Relaxed surfaces of CdZn4O5 (I-4m2)

Miller indices refer to the conventional cell with roughly a = 3.3 Å, c = 23.8 Å. A slab's termination, or an adsorbate's site, needn't be the most stable one. Unless it was free, the lattice is the bulk crystal's, which may come from another functional.

A (100) slab with H added as an adsorbate (10 Cd, 1 H, 50 O and 40 Zn atoms), relaxed in RPBE with the first 60 atoms held:
101
Lattice="6.7282 0 0 0 24.0162 0 0 0 21.1082" pbc="T T F"
O 1.682 10.418 5.828
O 5.046 10.418 5.828
O 1.682 1.423 5.927
O 5.046 1.423 5.927
Cd 0 0.155 6.009
Cd 3.364 0.155 6.009
O 1.682 5.917 6.008
O 5.046 5.917 6.008
O 1.682 15.678 6
O 5.046 15.678 6
O 1.682 20.193 5.968
O 5.046 20.193 5.968
Zn 0 5.065 6.227
Zn 3.364 5.065 6.227
Zn 0 9.592 6.158
Zn 3.364 9.592 6.158
Zn 0 14.834 6.238
Zn 3.364 14.834 6.238
Zn 0 19.353 6.203
Zn 3.364 19.353 6.203
Cd 1.682 11.935 7.467
Cd 5.046 11.935 7.467
O 0 22.543 7.525
O 3.364 22.543 7.525
Zn 1.682 2.521 7.586
Zn 5.046 2.521 7.586
O 0 3.647 7.641
O 3.364 3.647 7.641
Zn 1.682 7.126 7.619
Zn 5.046 7.126 7.619
O 0 8.252 7.642
O 3.364 8.252 7.642
O 0 13.385 7.605
O 3.364 13.385 7.605
Zn 1.682 16.854 7.641
Zn 5.046 16.854 7.641
Zn 1.682 21.432 7.561
Zn 5.046 21.432 7.561
O 0 17.977 7.661
O 3.364 17.977 7.661
O 1.682 1.384 9.304
O 5.046 1.384 9.304
Zn 0 4.812 9.304
Zn 3.364 4.812 9.304
O 1.682 5.96 9.304
O 5.046 5.96 9.304
Zn 0 9.443 9.304
Zn 3.364 9.443 9.304
O 1.682 10.572 9.304
O 5.046 10.572 9.304
Zn 0 14.498 9.304
Zn 3.364 14.498 9.304
O 1.682 15.661 9.304
O 5.046 15.661 9.304
Zn 0 19.181 9.304
Zn 3.364 19.181 9.304
O 1.682 20.326 9.304
O 5.046 20.326 9.304
Cd 0 23.956 9.304
Cd 3.364 23.956 9.304
Zn 1.682 2.504 11.014
Zn 5.046 2.502 11.014
O 3.365 3.664 10.972
O 6.727 3.664 10.972
Zn 1.683 7.054 10.999
Zn 5.047 7.055 10.98
O 0.012 8.247 10.985
O 3.353 8.246 10.984
Cd 1.681 12.027 10.958
O 3.379 13.394 11.041
O 6.712 13.394 11.041
Zn 1.682 16.873 10.962
Zn 5.046 16.875 10.96
O 0.001 17.973 10.954
O 3.363 17.973 10.954
Zn 1.682 21.448 11.042
Zn 5.046 21.449 11.042
Cd 5.045 11.942 11.126
O 0 22.555 11.097
O 3.364 22.555 11.097
Zn 3.366 5.033 12.402
Zn 6.727 5.033 12.403
Zn 3.501 9.483 12.443
Zn 6.587 9.48 12.446
Zn 3.368 14.875 12.394
Zn 6.725 14.875 12.393
Zn 0 19.369 12.406
Zn 3.364 19.369 12.406
Cd 0 0.167 12.614
Cd 3.363 0.167 12.614
O 1.682 5.923 12.641
O 5.047 5.935 12.632
O 1.682 15.688 12.621
O 5.046 15.7 12.624
O 1.682 20.197 12.639
O 5.046 20.197 12.639
O 1.682 1.455 12.696
O 5.046 1.453 12.696
O 1.68 10.265 12.915
O 5.044 10.471 12.919
H 1.679 10.748 13.761

A (1 1 10) slab (7 Cd, 35 O and 28 Zn atoms), relaxed in r2SCAN:
70
Lattice="4.6318 0 0 0 16.4829 0 0 0 24.6486" pbc="T T F"
O 1.438 0.066 7.118
Cd 2.165 1.993 7.304
O 1.252 13.262 7.327
O 1.064 3.739 7.427
O 1.216 10.056 7.519
Zn 2.144 14.874 7.462
O 1.192 6.872 7.573
Zn 2.127 11.663 7.668
Zn 2.079 5.258 7.791
Zn 2.113 8.462 7.802
Cd 0.034 0.265 8.796
O 3.574 14.869 8.79
Zn 0.035 13.25 8.867
O 3.523 11.659 9.018
O 3.476 2.059 9.072
Zn 4.629 3.636 9.07
O 3.477 5.242 9.128
Zn 4.623 6.845 9.107
Zn 0.016 10.051 9.061
O 3.502 8.454 9.159
O 1.211 13.231 10.491
Zn 2.345 11.626 10.638
Cd 2.348 15.094 10.607
O 1.155 0.43 10.715
Zn 2.329 2.011 10.685
O 1.171 3.623 10.686
O 1.164 6.827 10.744
O 1.18 10.029 10.697
Zn 2.319 5.227 10.754
Zn 2.327 8.427 10.777
O 3.513 11.598 12.212
Zn 0.034 0.401 12.337
O 3.49 1.997 12.289
Zn 0.021 3.591 12.294
O 3.499 5.2 12.324
Zn 0.034 9.999 12.311
Cd 0.045 13.442 12.324
Zn 0.021 6.809 12.355
O 3.49 8.404 12.36
O 3.513 15.285 12.436
Zn 2.327 1.973 13.872
O 1.164 3.574 13.905
Zn 2.319 5.174 13.895
O 1.155 9.971 13.933
O 1.18 0.371 13.951
O 1.171 6.778 13.963
Zn 2.329 8.39 13.963
Cd 2.348 11.789 14.041
Zn 2.345 15.258 14.01
O 1.211 13.652 14.157
O 3.502 1.947 15.489
Zn 4.623 3.556 15.542
O 3.477 5.159 15.521
Zn 0.016 0.35 15.588
Zn 4.629 6.765 15.578
O 3.476 8.341 15.577
O 3.523 15.224 15.631
Zn 0.035 13.633 15.782
Cd 0.034 10.136 15.852
O 3.574 12.014 15.859
Zn 2.113 1.939 16.847
Zn 2.079 5.143 16.858
Zn 2.127 15.221 16.981
O 1.216 0.345 17.129
O 1.192 3.528 17.076
O 1.064 6.662 17.221
Zn 2.144 12.009 17.186
Cd 2.165 8.408 17.345
O 1.252 13.622 17.321
O 1.438 10.335 17.53

A (100) slab (7 Cd, 35 O and 28 Zn atoms), relaxed in r2SCAN:
70
Lattice="3.2752 0 0 0 23.4604 0 0 0 24.2056" pbc="T T F"
O 1.638 10.158 7.062
O 1.638 1.438 7.187
O 1.638 5.794 7.246
O 1.638 19.725 7.209
Cd 0 0.161 7.256
O 1.638 15.349 7.256
Zn 0 9.337 7.396
Zn 0 18.892 7.447
Zn 0 4.948 7.464
Zn 0 14.515 7.499
Cd 1.638 11.674 8.618
O 0 22.018 8.717
Zn 1.638 2.512 8.798
Zn 1.638 6.956 8.824
O 0 8.044 8.85
O 0 13.099 8.827
Zn 1.638 20.927 8.762
O 0 3.602 8.875
Zn 1.638 16.489 8.857
O 0 17.57 8.883
O 1.638 10.303 10.391
O 1.638 19.834 10.449
Cd 0 23.423 10.439
O 1.638 1.39 10.459
Zn 0 4.732 10.505
O 1.638 5.847 10.488
Zn 0 9.204 10.47
Zn 0 14.201 10.487
O 1.638 15.328 10.478
Zn 0 18.722 10.502
Zn 1.638 2.48 12.103
O 0 3.591 12.103
Zn 1.638 6.978 12.103
O 0 8.099 12.103
Cd 1.638 11.66 12.103
O 0 13.105 12.103
Zn 1.638 16.444 12.103
O 0 17.578 12.103
Zn 1.638 20.918 12.103
O 0 22.01 12.103
O 1.638 1.39 13.746
Zn 0 4.732 13.701
O 1.638 5.847 13.718
Zn 0 9.204 13.735
Zn 0 14.201 13.719
O 1.638 15.328 13.728
Zn 0 18.722 13.704
O 1.638 10.303 13.815
O 1.638 19.834 13.756
Cd 0 23.423 13.766
O 0 3.602 15.331
Zn 1.638 16.489 15.349
O 0 17.57 15.322
Zn 1.638 2.512 15.408
Zn 1.638 6.956 15.382
O 0 8.044 15.356
O 0 13.099 15.379
Zn 1.638 20.927 15.443
O 0 22.018 15.489
Cd 1.638 11.674 15.588
Zn 0 4.948 16.741
Zn 0 14.515 16.707
Zn 0 9.337 16.81
Zn 0 18.892 16.759
Cd 0 0.161 16.949
O 1.638 15.349 16.95
O 1.638 1.438 17.018
O 1.638 5.794 16.959
O 1.638 19.725 16.996
O 1.638 10.158 17.144

A (101) slab (4 Cd, 20 O and 16 Zn atoms), relaxed in r2SCAN with the first 16 atoms held:
40
Lattice="3.2752 0 0 -1.6376 11.844 0 0 0 26.8034" pbc="T T F"
Zn 1.638 6.226 11.046
O 0 7.32 11.198
Cd 1.638 10.938 11.704
O 1.638 0.524 11.903
Zn 0 3.807 12.361
O 1.638 4.903 12.514
Zn 0 8.19 12.973
O 1.638 9.282 13.126
Zn 1.638 1.39 13.678
O 0 2.486 13.831
Zn 1.638 5.773 14.289
O 0 6.867 14.442
Cd 1.638 10.485 14.947
O 1.638 0.071 15.147
Zn 0 3.354 15.605
O 1.638 4.45 15.758
O 0 3.404 7.337
Zn 1.638 2.567 7.474
O 0 7.783 7.954
Zn 1.638 6.917 8.056
Cd 1.638 11.437 8.528
O 1.638 0.971 8.589
Zn 0 4.312 9.099
O 1.638 5.371 9.246
Zn 0 8.646 9.733
O 1.638 9.756 9.806
Zn 1.638 1.854 10.481
O 0 2.942 10.542
Zn 0 7.815 16.218
O 1.638 8.86 16.401
Zn 1.638 0.873 16.975
O 0 1.992 17.027
Zn 1.638 5.348 17.558
O 0 6.412 17.643
O 0 11.355 18.266
Cd 1.638 10.036 18.449
Zn 0 3.142 18.602
O 1.638 3.948 18.926
Zn 0 7.513 19.258
O 1.638 8.251 19.694

A (118) slab (12 Cd, 60 O and 48 Zn atoms), relaxed in r2SCAN with the first 46 atoms held:
120
Lattice="9.2637 0 0 2.3159 14.947 0 0 0 25.285" pbc="T T F"
O 5.79 10.226 10.839
O 10.422 10.226 10.839
Cd 2.316 12.076 10.825
Cd 6.948 12.076 10.825
O 5.79 13.927 10.811
O 10.422 13.927 10.811
Zn 2.316 8.643 11.064
Zn 6.948 8.643 11.064
O 1.158 7.056 11.287
O 5.79 7.056 11.287
Zn 2.316 5.472 11.511
Zn 6.948 5.472 11.511
O 1.158 3.885 11.734
O 5.79 3.885 11.734
Zn 2.316 2.299 11.956
Zn 6.948 2.299 11.956
O 1.158 0.714 12.181
O 5.79 0.714 12.181
Zn 4.632 14.075 12.403
Zn 9.264 14.075 12.403
Cd 4.632 10.641 12.643
Cd 9.264 10.641 12.643
O 3.474 12.491 12.628
O 8.106 12.491 12.628
O 3.474 8.791 12.657
O 8.106 8.791 12.657
Zn 4.632 7.207 12.882
Zn 9.264 7.207 12.882
O 3.474 5.621 13.104
O 8.106 5.621 13.104
Zn 4.632 4.036 13.329
Zn 9.264 4.036 13.329
O 3.474 2.45 13.551
O 8.106 2.45 13.551
Zn 4.632 0.863 13.774
Zn 9.264 0.863 13.774
O 5.79 14.226 13.998
O 10.422 14.226 13.998
Zn 2.316 12.639 14.221
Zn 6.948 12.639 14.221
O 5.79 11.056 14.446
O 10.422 11.056 14.446
O 1.158 7.355 14.474
O 5.79 7.355 14.474
Cd 2.316 9.206 14.46
Cd 6.948 9.206 14.46
O 10.259 13.129 7.078
O 6.101 13.125 7.23
Cd 8.175 13.394 7.511
O 5.579 9.717 7.668
O 10.446 9.931 7.717
Zn 6.369 11.345 7.683
Zn 1.937 11.631 7.703
O 1.213 6.696 8.131
O 5.797 6.668 8.136
Zn 2.052 8.357 8.123
Zn 6.678 8.309 8.175
O 1.207 3.48 8.594
O 5.767 3.532 8.579
Zn 2.08 5.124 8.569
Zn 6.707 5.136 8.598
Cd 10.555 14.512 8.612
Cd 4.745 13.641 8.804
O 6.011 0.226 8.943
O 7.937 11.581 8.929
O 3.468 11.778 8.941
O 1.003 0.32 9.046
Zn 6.618 1.979 9.011
Zn 2.042 1.9 9.087
Zn 9.189 10.142 9.21
Zn 4.497 10.104 9.274
O 3.456 8.458 9.48
O 8.111 8.471 9.454
Zn 4.603 6.88 9.661
Zn 9.261 6.901 9.652
O 3.478 5.272 9.927
O 8.125 5.297 9.913
Zn 4.578 3.67 10.131
Zn 9.247 3.712 10.093
O 3.507 2.018 10.341
O 8.083 2.137 10.334
Zn 4.752 0.4 10.504
Zn 9.203 0.578 10.778
Zn 2.255 5.759 14.506
Zn 7.07 5.935 14.781
O 5.831 4.313 14.943
O 1.129 4.204 14.953
Zn 2.295 2.631 15.191
Zn 6.898 2.659 15.155
O 1.166 1.048 15.367
O 5.804 1.055 15.362
Zn 4.617 14.395 15.631
Zn 9.246 14.39 15.626
O 3.458 12.825 15.807
O 8.108 12.812 15.828
Zn 4.503 11.181 16.014
Zn 9.185 11.142 16.073
Zn 4.364 4.463 16.188
O 3.318 6.035 16.234
Zn 8.925 4.331 16.281
O 3.467 9.512 16.344
O 8.32 6.087 16.35
O 7.941 9.698 16.353
Cd 4.746 7.655 16.482
Zn 9.018 1.155 16.702
Zn 4.4 1.257 16.701
O 8.089 2.768 16.71
O 3.516 2.892 16.687
Cd 1.279 6.753 16.671
Zn 6.683 13.004 17.115
O 5.818 14.655 17.144
Zn 2.046 12.9 17.158
O 10.451 14.549 17.159
Zn 1.931 9.633 17.58
Zn 6.382 9.955 17.6
O 10.437 11.331 17.572
O 5.591 11.585 17.613
Cd 8.168 7.883 17.774
O 6.1 8.175 18.056
O 10.253 8.138 18.207
